Relaxed structures from a DFT study of an adlayer of EtCp on Ni/Si-terminated NiSi(111)

They can include metastable forms and reference structures, such as a clean host or a free molecule. Learned potentials proposed many of the starting structures, and made any amorphous part.

A slab (C35H45Ni56Si64), relaxed in rev-vdW-DF2 with the first 68 atoms held:
200
Lattice="12.7812 0 0 -2.3901 12.0786 0 0 0 27.5" pbc="T T F"
Si 12.391 1.375 6
Si 5.402 4.395 6
Si 11.195 7.415 6
Si 4.207 10.434 6
Ni 7.761 0.351 6.214
Ni 0.773 3.371 6.214
Ni 6.566 6.391 6.214
Ni -0.422 9.41 6.214
Si 2.795 2.331 6.349
Si 8.588 5.351 6.349
Si 1.6 8.37 6.349
Si 7.393 11.39 6.349
Si 8.068 2.721 6.425
Si 1.08 5.741 6.425
Si 6.873 8.76 6.425
Si -0.115 11.78 6.425
Ni 10.09 1.681 6.56
Ni 3.102 4.701 6.56
Ni 8.895 7.721 6.56
Ni 1.907 10.74 6.56
Si 5.46 0.657 6.774
Si 11.253 3.677 6.774
Si 4.265 6.697 6.774
Si 10.058 9.716 6.774
Ni 4.741 2.824 7.511
Ni 10.534 5.844 7.511
Ni 3.546 8.863 7.511
Ni 9.339 11.883 7.511
Ni 1.213 1.257 7.78
Ni 7.007 4.277 7.78
Ni 0.018 7.296 7.78
Ni 5.811 10.316 7.78
Si 7.483 0.404 8.517
Si 0.494 3.424 8.517
Si 6.288 6.443 8.517
Si -0.701 9.463 8.517
Ni 8.646 2.4 8.731
Ni 1.658 5.42 8.731
Ni 7.451 8.439 8.731
Ni 0.463 11.459 8.731
Si 10.668 1.36 8.866
Si 3.16 1.75 8.942
Si 3.68 4.379 8.866
Si 8.953 4.77 8.942
Si 9.473 7.399 8.866
Si 1.965 7.789 8.942
Si 2.485 10.419 8.866
Si 7.758 10.809 8.942
Ni 5.182 0.71 9.077
Ni 10.975 3.73 9.077
Ni 3.987 6.749 9.077
Ni 9.78 9.769 9.077
Si 6.345 2.706 9.291
Si -0.643 5.725 9.291
Si 5.15 8.745 9.291
Si -1.838 11.765 9.291
Ni -0.167 1.853 10.028
Ni 5.627 4.873 10.028
Ni -1.362 7.892 10.028
Ni 4.432 10.912 10.028
Ni 9.087 0.286 10.296
Ni 2.099 3.305 10.296
Ni 7.892 6.325 10.296
Ni 0.903 9.345 10.296
Si 8.368 2.453 11.033
Si 1.38 5.472 11.033
Si 7.173 8.492 11.033
Si 0.185 11.512 11.033
Ni 2.556 7.49 11.244
Ni 8.328 10.517 11.242
Ni 3.733 1.434 11.262
Ni 9.527 4.477 11.276
Si 11.041 0.769 11.423
Si 11.516 3.388 11.399
Si 4.037 3.818 11.425
Si 4.573 6.437 11.402
Si 9.852 6.801 11.448
Si 10.33 9.434 11.405
Si 5.763 0.352 11.465
Ni 6.036 2.703 11.51
Si 2.847 9.844 11.507
Ni -0.897 5.738 11.574
Ni 4.883 8.793 11.597
Ni -2.097 11.772 11.556
Si 0.288 7.744 11.706
Si 1.453 1.717 11.815
Si 7.241 4.721 11.781
Si 6.044 10.806 11.761
Ni 0.653 3.894 12.611
Ni 6.459 6.942 12.617
Ni -0.532 9.92 12.568
Ni 7.636 0.906 12.741
Ni 9.918 2.256 12.833
Ni 2.972 5.413 12.802
Ni 8.732 8.372 12.77
Ni 1.767 11.416 12.883
Ni 11.616 0.336 13.584
Si 3.422 1.405 13.642
Ni 4.564 3.472 13.613
Si 2.248 7.448 13.65
Si 7.934 10.401 13.609
Si 6.649 2.601 13.747
Si 9.202 4.356 13.667
Ni 10.418 6.343 13.656
Ni 3.397 9.501 13.742
Ni -0.108 7.667 13.833
Si 11.809 2.696 13.924
Ni 5.612 10.813 13.918
Ni 6.919 4.768 13.977
Si 5.584 8.615 14.017
Si 10.636 8.654 13.984
Si -1.366 11.543 13.978
Ni 1.103 1.7 14.056
Si -0.178 5.474 14.092
Si 4.87 5.772 14.058
Si 2.376 3.736 14.19
Si 8.191 6.745 14.227
Si 1.122 9.648 14.219
Si 3.572 11.833 14.299
Si 9.41 0.536 14.379
C 12.03 3.301 15.748
C 6.005 7.803 15.723
C -1.118 10.631 15.696
C 0.195 4.527 15.781
C 10.7 9.422 15.776
C 1.645 3.953 15.947
C 5.141 6.52 15.85
C 7.463 7.324 15.934
C 0.286 10.002 15.934
C 0.114 2.122 16.116
H 6.145 2.651 16.079
H 9.69 9.661 16.127
H 9.158 11.495 16.139
C 5.845 0.385 16.187
C 1.443 2.472 16.175
H 11.111 3.434 16.335
H 1.265 7.093 16.346
H 6.909 0.114 16.375
C 9.715 0.74 16.369
H 12.489 1.167 16.441
H 10.176 1.738 16.386
H 4.189 6.715 16.357
H 8.106 8.076 16.419
H 2.247 1.83 16.545
C 5.642 1.811 16.549
H 5.74 8.534 16.511
H 0.934 10.702 16.476
H -1.326 11.347 16.518
H -0.052 5.19 16.627
C 6.051 5.556 16.569
C -1.331 8.436 16.611
H 9.387 5.593 16.702
C 7.319 6.036 16.686
C -0.009 8.72 16.681
C 8.242 11.688 16.686
H 8.262 3.373 16.84
H 2.572 5.69 16.785
H 3.533 4.229 16.917
C 2.508 4.619 17.013
H 5.711 4.6 16.967
H 10.995 7.522 17.003
H 2.932 8.754 16.992
C 1.011 7.749 17.203
C 2.64 11.748 17.212
H 2.665 10.672 17.329
C 8.645 0.584 17.387
C 8.511 5.448 17.368
H 7.87 1.32 17.581
C 4.811 1.899 17.619
C 8.395 3.981 17.748
C 7.694 10.913 17.661
C 2.328 8.268 17.775
H 0.512 7.096 17.94
C 4.411 0.567 18.04
H 4.517 2.813 18.137
H 8.119 9.988 18.056
C 6.453 11.524 18.116
H 2.923 7.429 18.168
H 9.3 3.627 18.265
H 8.727 6.07 18.259
H 7.535 3.789 18.407
C 2.013 4.414 18.446
H 0.99 4.797 18.584
H 2.178 8.973 18.601
H 2.001 3.347 18.717
H 5.215 9.985 18.921
H 0.435 10.395 18.893
H 2.509 0.82 18.952
C 3.489 0.371 19.209
H 2.664 4.935 19.165
C 5.584 10.988 19.211
H 4.69 11.626 19.306
C 0.88 11.018 19.683
H 3.864 0.984 20.049
H 1.829 10.557 19.995
H 7.189 10.228 20.491
H 0.198 10.997 20.545
C 6.307 10.882 20.559
H 6.653 11.872 20.892
H 5.643 10.472 21.334

A slab (C35H45Ni56Si64), relaxed in rev-vdW-DF2 with the first 68 atoms held:
200
Lattice="12.7812 0 0 -2.3901 12.0786 0 0 0 27.5" pbc="T T F"
Si 12.391 1.375 6
Si 5.402 4.395 6
Si 11.195 7.415 6
Si 4.207 10.434 6
Ni 7.761 0.351 6.214
Ni 0.773 3.371 6.214
Ni 6.566 6.391 6.214
Ni -0.422 9.41 6.214
Si 2.795 2.331 6.349
Si 8.588 5.351 6.349
Si 1.6 8.37 6.349
Si 7.393 11.39 6.349
Si 8.068 2.721 6.425
Si 1.08 5.741 6.425
Si 6.873 8.76 6.425
Si -0.115 11.78 6.425
Ni 10.09 1.681 6.56
Ni 3.102 4.701 6.56
Ni 8.895 7.721 6.56
Ni 1.907 10.74 6.56
Si 5.46 0.657 6.774
Si 11.253 3.677 6.774
Si 4.265 6.697 6.774
Si 10.058 9.716 6.774
Ni 4.741 2.824 7.511
Ni 10.534 5.844 7.511
Ni 3.546 8.863 7.511
Ni 9.339 11.883 7.511
Ni 1.213 1.257 7.78
Ni 7.007 4.277 7.78
Ni 0.018 7.296 7.78
Ni 5.811 10.316 7.78
Si 7.483 0.404 8.517
Si 0.494 3.424 8.517
Si 6.288 6.443 8.517
Si -0.701 9.463 8.517
Ni 8.646 2.4 8.731
Ni 1.658 5.42 8.731
Ni 7.451 8.439 8.731
Ni 0.463 11.459 8.731
Si 10.668 1.36 8.866
Si 3.16 1.75 8.942
Si 3.68 4.379 8.866
Si 8.953 4.77 8.942
Si 9.473 7.399 8.866
Si 1.965 7.789 8.942
Si 2.485 10.419 8.866
Si 7.758 10.809 8.942
Ni 5.182 0.71 9.077
Ni 10.975 3.73 9.077
Ni 3.987 6.749 9.077
Ni 9.78 9.769 9.077
Si 6.345 2.706 9.291
Si -0.643 5.725 9.291
Si 5.15 8.745 9.291
Si -1.838 11.765 9.291
Ni -0.167 1.853 10.028
Ni 5.627 4.873 10.028
Ni -1.362 7.892 10.028
Ni 4.432 10.912 10.028
Ni 9.087 0.286 10.296
Ni 2.099 3.305 10.296
Ni 7.892 6.325 10.296
Ni 0.903 9.345 10.296
Si 8.368 2.453 11.033
Si 1.38 5.472 11.033
Si 7.173 8.492 11.033
Si 0.185 11.512 11.033
Ni 8.341 10.515 11.247
Ni 3.726 1.436 11.258
Ni 9.533 4.473 11.264
Ni 2.552 7.492 11.251
Si 11.045 0.771 11.414
Si 11.535 3.403 11.386
Si 4.042 3.817 11.436
Si 4.566 6.429 11.41
Si 10.337 9.425 11.418
Si 5.744 0.354 11.456
Ni 6.046 2.711 11.531
Si 9.853 6.797 11.464
Si 2.845 9.843 11.498
Ni -0.895 5.747 11.579
Ni 4.88 8.786 11.589
Ni -2.097 11.768 11.558
Si 0.284 7.75 11.727
Si 6.063 10.788 11.741
Si 1.439 1.728 11.805
Si 7.248 4.716 11.765
Ni 0.654 3.916 12.63
Ni 6.46 6.929 12.611
Ni -0.519 9.92 12.579
Ni 7.629 0.905 12.689
Ni 9.924 2.281 12.793
Ni 2.97 5.407 12.817
Ni 8.733 8.361 12.782
Ni 1.755 11.399 12.887
Ni 11.602 0.347 13.572
Si 3.393 1.388 13.619
Ni 4.559 3.445 13.63
Si 7.941 10.405 13.621
Si 9.207 4.367 13.656
Ni 10.421 6.363 13.689
Si 2.224 7.44 13.651
Ni 3.378 9.469 13.718
Si 6.61 2.534 13.829
Si 11.792 2.738 13.916
Ni 6.914 4.72 13.94
Ni -0.108 7.678 13.87
Ni 5.617 10.786 13.88
Si -1.346 11.586 13.936
Ni 1.083 1.73 14.042
Si 5.561 8.588 14.002
Si 10.642 8.682 13.992
Si -0.167 5.484 14.139
Si 4.88 5.738 14.068
Si 2.38 3.741 14.22
Si 8.174 6.716 14.238
Si 9.361 0.566 14.261
Si 1.104 9.66 14.291
Si 3.591 11.776 14.258
C 5.978 7.785 15.715
C 10.652 9.553 15.733
C -1.138 10.743 15.669
C 12.01 3.301 15.76
C 0.205 4.507 15.821
C 5.133 6.49 15.86
C 7.44 7.323 15.939
C 1.645 3.894 15.986
H 9.637 9.857 16.031
C 0.248 10.116 16.008
C 5.883 0.275 16.138
H 10.549 1.332 16.088
C 0.07 2.091 16.08
C 1.408 2.407 16.145
H 6.842 0.84 16.162
C 9.52 0.944 16.166
H 4.537 2.107 16.183
H 11.089 3.422 16.348
H 4.169 6.688 16.341
H 12.438 1.125 16.373
H 8.457 2.943 16.4
H 2.155 7.338 16.39
H 8.079 8.106 16.376
H 2.185 1.734 16.514
H 5.703 8.513 16.503
H 0.906 10.827 16.531
H -1.385 11.476 16.462
C 4.828 1.178 16.671
H -0.028 5.171 16.672
C 6.038 5.578 16.65
C -1.445 8.603 16.661
C 8.684 1.971 16.838
C 7.293 6.08 16.768
C -0.143 8.912 16.843
H 2.68 5.521 16.938
H 9.346 5.532 16.877
H 2.65 8.928 16.98
H 7.663 10.942 16.953
H 3.495 3.97 17.072
C 2.504 4.455 17.117
H 5.708 4.626 17.074
H 10.847 7.729 17.096
H 4.282 10.451 17.108
C 7.139 11.882 17.125
C 3.577 11.28 17.167
C 2.178 7.983 17.281
C 8.457 5.551 17.541
C 0.765 8.206 17.801
C 4.393 0.699 17.87
H 8.275 4.517 17.859
H 2.814 7.506 18.044
C 8.288 1.507 18.062
H 0.302 7.245 18.088
C 8.818 0.158 18.229
C 2.719 11.548 18.195
H 3.643 1.165 18.515
C 1.914 4.258 18.516
H 8.934 7.466 18.507
H 6.98 3.101 18.628
H 0.944 4.767 18.627
H 1.752 3.192 18.74
H 0.816 8.804 18.728
C 8.768 6.412 18.776
C 7.467 2.226 19.088
H 6.262 11.614 19.109
H 2.591 4.664 19.283
H 9.674 6.049 19.286
H 6.65 1.57 19.423
H 3.012 9.793 19.376
H 7.933 6.376 19.491
C 2.544 10.785 19.474
H 1.467 10.616 19.652
H 9.106 3.347 19.999
C 8.298 2.664 20.302
H 4.214 11.624 20.61
C 3.126 11.498 20.704
H 5.072 0.418 20.835
H 8.765 1.797 20.793
H 7.672 3.179 21.047
H 2.928 10.921 21.619
